Relaxed crystal structures

AgGaO2 (Pna21), relaxed in r2SCAN:
{"group": "Pna2_1", "cell": {"a": 5.529, "b": 7.161, "c": 5.506}, "sites": [["Ga", "4a", 0.0625, 0.1243, 0], ["Ag", "4a", 0.4523, 0.1295, 0.4967], ["O", "4a", 0.0395, 0.0812, 0.3291], ["O", "4a", 0.383, 0.1668, 0.9234]]}

LiMg3Ga3Te8 (P-4), relaxed in r2SCAN:
{"group": "P-4", "cell": {"a": 6.284, "c": 12.225}, "sites": [["Ga", "1a", 0, 0, 0], ["Li", "1b", 0, 0, 0.5], ["Mg", "1d", 0.5, 0.5, 0.5], ["Ga", "2g", 0, 0.5, 0.2391], ["Mg", "2g", 0, 0.5, 0.7634], ["Te", "4h", 0.2443, 0.2715, 0.1081], ["Te", "4h", 0.2369, 0.7422, 0.3663]]}

NaMg3Ga3Te8 (P-4), relaxed in r2SCAN:
{"group": "P-4", "cell": {"a": 6.357, "c": 12.428}, "sites": [["Ga", "1a", 0, 0, 0], ["Na", "1b", 0, 0, 0.5], ["Mg", "1d", 0.5, 0.5, 0.5], ["Ga", "2g", 0, 0.5, 0.2333], ["Mg", "2g", 0, 0.5, 0.7698], ["Te", "4h", 0.2399, 0.2684, 0.106], ["Te", "4h", 0.2506, 0.7286, 0.3557]]}

LiMg3Ga3Te8 (Pc), relaxed in r2SCAN:
{"group": "Pn", "cell": {"a": 8.856, "b": 15.209, "c": 7.209, "beta": 90.1}, "sites": [["Ga", "2a", 0, 0.9144, 0], ["Ga", "2a", 0.7472, 0.1563, -0.0001], ["Ga", "2a", 0.7661, 0.6728, 0.0023], ["Mg", "2a", 0.255, 0.1595, -0.0013], ["Mg", "2a", 0.0091, 0.4107, -0.0005], ["Mg", "2a", 0.2569, 0.6811, -0.0036], ["Li", "2a", 0.5139, 0.4175, -0.0012], ["Te", "2a", 0.0134, 0.9305, 0.3677], ["Te", "2a", 0.4884, 0.9239, 0.3616], ["Te", "2a", 0.247, 0.1625, 0.3936], ["Te", "2a", 0.7581, 0.1452, 0.3676], ["Te", "2a", 0.0201, 0.4081, 0.3861], ["Te", "2a", 0.502, 0.4138, 0.3781], ["Te", "2a", 0.2545, 0.6804, 0.3834], ["Te", "2a", 0.7678, 0.6684, 0.3666]]}

AgGa11O17 (Cmcm), relaxed in r2SCAN:
{"group": "Cmcm", "cell": {"a": 5.844, "b": 10.115, "c": 23.225}, "sites": [["Ag", "4c", 0, 0.611, 0.25], ["Ga", "8f", 0, 0.8316, 0.1091], ["Ga", "16h", 0.2496, 0.5835, 0.1074], ["Ga", "8f", 0, 0.3334, 0.0245], ["Ga", "8f", 0, 0.3327, 0.1759], ["Ga", "4a", 0, 0, 0], ["O", "8f", 0, 0.1574, 0.0509], ["O", "16h", 0.2359, 0.9209, 0.0505], ["O", "8f", 0, 0.5041, 0.1462], ["O", "16h", 0.7567, 0.7457, 0.1491], ["O", "8f", 0, 0.668, 0.0567], ["O", "8f", 0, -0.0003, 0.1432], ["O", "4c", 0, 0.3741, 0.25]]}

LiMg2BeGa3Te8 (P-4), relaxed in r2SCAN:
{"group": "P-4", "cell": {"a": 6.245, "c": 11.785}, "sites": [["Ga", "1a", 0, 0, 0], ["Li", "1b", 0, 0, 0.5], ["Be", "1d", 0.5, 0.5, 0.5], ["Ga", "2g", 0, 0.5, 0.2518], ["Mg", "2g", 0, 0.5, 0.7517], ["Te", "4h", 0.2421, 0.2692, 0.1149], ["Te", "4h", 0.2575, 0.723, 0.3843]]}

CsMg4Ga5Te12 (P1), relaxed in r2SCAN:
{"group": "P1", "cell": {"a": 9.542, "b": 9.786, "c": 9.76, "alpha": 107.94, "beta": 106.81, "gamma": 107.68}, "sites": [["Cs", "1a", 0.0093, 0.0005, 0.0013], ["Mg", "1a", 0.3388, 0.9425, 0.4932], ["Mg", "1a", 0.4038, 0.6258, 0.706], ["Mg", "1a", 0.5028, 0.336, 0.9352], ["Mg", "1a", 0.5662, 0.0192, 0.1836], ["Ga", "1a", 0.6318, 0.7086, 0.4003], ["Ga", "1a", 0.7115, 0.4039, 0.6246], ["Ga", "1a", 0.9368, 0.4628, 0.3141], ["Ga", "1a", 0.0233, 0.176, 0.5611], ["Ga", "1a", 0.1852, 0.5631, 0.0192], ["Te", "1a", 0.0718, 0.6804, 0.2233], ["Te", "1a", 0.1464, 0.3593, 0.4354], ["Te", "1a", 0.2165, 0.0736, 0.7048], ["Te", "1a", 0.29, 0.7727, 0.9186], ["Te", "1a", 0.3828, 0.4563, 0.154], ["Te", "1a", 0.454, 0.1671, 0.3863], ["Te", "1a", 0.5767, 0.8594, 0.6343], ["Te", "1a", 0.6588, 0.5661, 0.8552], ["Te", "1a", 0.7114, 0.2141, 0.0607], ["Te", "1a", 0.7903, 0.9123, 0.3094], ["Te", "1a", 0.8567, 0.6188, 0.5345], ["Te", "1a", 0.9223, 0.3056, 0.7715]]}

CsMg4Ga4AlTe12 (P1), relaxed in r2SCAN:
{"group": "P1", "cell": {"a": 9.541, "b": 9.796, "c": 9.761, "alpha": 107.88, "beta": 106.84, "gamma": 107.69}, "sites": [["Cs", "1a", 0.01, 0.0002, 0.0012], ["Mg", "1a", 0.3383, 0.9427, 0.4933], ["Mg", "1a", 0.4038, 0.6258, 0.7058], ["Mg", "1a", 0.5029, 0.3366, 0.9355], ["Mg", "1a", 0.5659, 0.0195, 0.1832], ["Ga", "1a", 0.6316, 0.7092, 0.4003], ["Al", "1a", 0.7119, 0.4033, 0.6246], ["Ga", "1a", 0.9369, 0.462, 0.3136], ["Ga", "1a", 0.0232, 0.1757, 0.5609], ["Ga", "1a", 0.1857, 0.5638, 0.0199], ["Te", "1a", 0.0716, 0.6801, 0.2234], ["Te", "1a", 0.1467, 0.3591, 0.4354], ["Te", "1a", 0.2167, 0.0741, 0.7052], ["Te", "1a", 0.2902, 0.7726, 0.9185], ["Te", "1a", 0.383, 0.4568, 0.1543], ["Te", "1a", 0.455, 0.1672, 0.3871], ["Te", "1a", 0.5764, 0.8592, 0.6341], ["Te", "1a", 0.6587, 0.5652, 0.8537], ["Te", "1a", 0.7111, 0.214, 0.0601], ["Te", "1a", 0.7903, 0.9127, 0.3096], ["Te", "1a", 0.8554, 0.6171, 0.5332], ["Te", "1a", 0.9227, 0.3066, 0.7715]]}

MgGa2Te4 (R3), relaxed in r2SCAN:
{"group": "R3", "cell": {"a": 15.527, "c": 10.477}, "sites": [["Mg", "9b", 0.7388, 0.0974, 0.59], ["Ga", "9b", 0.8284, 0.8703, 0.5885], ["Ga", "9b", 0.3104, 0.0754, 0.2667], ["Te", "9b", 0.7398, 0.1203, 0.3288], ["Te", "9b", 0.8322, 0.8748, 0.3374], ["Te", "9b", 0.6417, 0.7505, 0.6754], ["Te", "9b", 0.8722, 0.0435, 0.6924]]}

Mg3Ga4Al2Te12 (P1), relaxed in r2SCAN:
{"group": "P1", "cell": {"a": 9.624, "b": 9.642, "c": 9.633, "alpha": 107.6, "beta": 107.56, "gamma": 107.67}, "sites": [["Mg", "1a", 0.3288, 0.9486, 0.4926], ["Mg", "1a", 0.4925, 0.3289, 0.9479], ["Mg", "1a", 0.9479, 0.4922, 0.3277], ["Ga", "1a", 0.4167, 0.6307, 0.7182], ["Ga", "1a", 0.7162, 0.4174, 0.6286], ["Ga", "1a", 0.6295, 0.7181, 0.4164], ["Ga", "1a", 0.5759, 0.033, 0.191], ["Al", "1a", 0.19, 0.5768, 0.0306], ["Al", "1a", 0.0307, 0.1902, 0.5756], ["Te", "1a", 0.0697, 0.7088, 0.2089], ["Te", "1a", 0.2084, 0.0699, 0.708], ["Te", "1a", 0.7086, 0.2087, 0.068], ["Te", "1a", 0.1684, 0.3808, 0.4632], ["Te", "1a", 0.4609, 0.1695, 0.3795], ["Te", "1a", 0.3799, 0.4637, 0.1674], ["Te", "1a", 0.3171, 0.784, 0.9253], ["Te", "1a", 0.925, 0.3188, 0.7823], ["Te", "1a", 0.7827, 0.9263, 0.3173], ["Te", "1a", 0.5642, 0.8632, 0.6486], ["Te", "1a", 0.6489, 0.5647, 0.8627], ["Te", "1a", 0.8627, 0.6489, 0.5629]]}

Li2Mg5Ga4Te12 (I-4), relaxed in r2SCAN:
{"group": "I-4", "cell": {"a": 6.3, "c": 37.175}, "sites": [["Ga", "2a", 0, 0, 0], ["Ga", "4f", 0, 0.5, 0.0785], ["Ga", "2d", 0, 0.5, 0.75], ["Mg", "4f", 0, 0.5, 0.9223], ["Mg", "4e", 0, 0, 0.6646], ["Mg", "2c", 0, 0.5, 0.25], ["Li", "4e", 0, 0, 0.1634], ["Te", "8g", 0.2436, 0.271, 0.0355], ["Te", "8g", 0.2378, 0.7408, 0.1203], ["Te", "8g", 0.2567, 0.233, 0.2078]]}

Li2Mg5Ga4Te12 (Pc), relaxed in r2SCAN:
{"group": "Pn", "cell": {"a": 8.885, "b": 23.009, "c": 7.255, "beta": 90.15}, "sites": [["Ga", "2a", 0, 0.9433, 0], ["Ga", "2a", 0.7473, 0.103, -0.0004], ["Ga", "2a", 0.761, 0.4424, 0.0026], ["Ga", "2a", 0.7651, 0.7843, 0.0029], ["Mg", "2a", 0.2552, 0.1052, -0.0005], ["Mg", "2a", 0.0087, 0.2714, 0.0006], ["Mg", "2a", 0.2598, 0.4477, -0.0021], ["Mg", "2a", 0.0076, 0.6115, 0.0013], ["Mg", "2a", 0.2571, 0.7894, -0.0026], ["Li", "2a", 0.513, 0.2729, 0.0021], ["Li", "2a", 0.5153, 0.6154, 0.0007], ["Te", "2a", 0.0135, 0.9536, 0.3661], ["Te", "2a", 0.4887, 0.9497, 0.3634], ["Te", "2a", 0.2472, 0.107, 0.3932], ["Te", "2a", 0.7569, 0.0959, 0.3661], ["Te", "2a", 0.0201, 0.2693, 0.3858], ["Te", "2a", 0.501, 0.2725, 0.3795], ["Te", "2a", 0.2556, 0.4499, 0.3834], ["Te", "2a", 0.7669, 0.4391, 0.3641], ["Te", "2a", 0.0193, 0.6128, 0.3862], ["Te", "2a", 0.5007, 0.6127, 0.3792], ["Te", "2a", 0.2553, 0.7891, 0.3829], ["Te", "2a", 0.7657, 0.7812, 0.3654]]}

Li2Mg5Ga4Te12 (P1), relaxed in r2SCAN:
{"group": "P1", "cell": {"a": 10.152, "b": 9.753, "c": 9.595, "alpha": 106.41, "beta": 108.23, "gamma": 107.42}, "sites": [["Li", "1a", 0.115, 0.838, 0.746], ["Li", "1a", 0.7631, 0.0579, 0.8177], ["Ga", "1a", 0.324, 0.8964, 0.4196], ["Ga", "1a", 0.3929, 0.5832, 0.6535], ["Ga", "1a", 0.4735, 0.2998, 0.8901], ["Ga", "1a", 0.562, -0.0149, 0.1339], ["Mg", "1a", 0.6269, 0.6695, 0.3271], ["Mg", "1a", 0.7033, 0.3555, 0.5787], ["Mg", "1a", 0.9502, 0.4779, 0.3012], ["Mg", "1a", 0.0141, 0.1466, 0.5024], ["Mg", "1a", 0.1767, 0.5182, -0.0164], ["Te", "1a", 0.069, 0.6854, 0.1749], ["Te", "1a", 0.1608, 0.3551, 0.3974], ["Te", "1a", 0.2429, 0.0456, 0.6372], ["Te", "1a", 0.3222, 0.7371, 0.8767], ["Te", "1a", 0.3729, 0.3894, 0.1003], ["Te", "1a", 0.4384, 0.1032, 0.3128], ["Te", "1a", 0.5262, 0.7995, 0.5602], ["Te", "1a", 0.6133, 0.5119, 0.8038], ["Te", "1a", 0.6812, 0.206, 0.0365], ["Te", "1a", 0.7719, 0.8905, 0.2275], ["Te", "1a", 0.8475, 0.6064, 0.5173], ["Te", "1a", 0.9196, 0.2627, 0.7308]]}
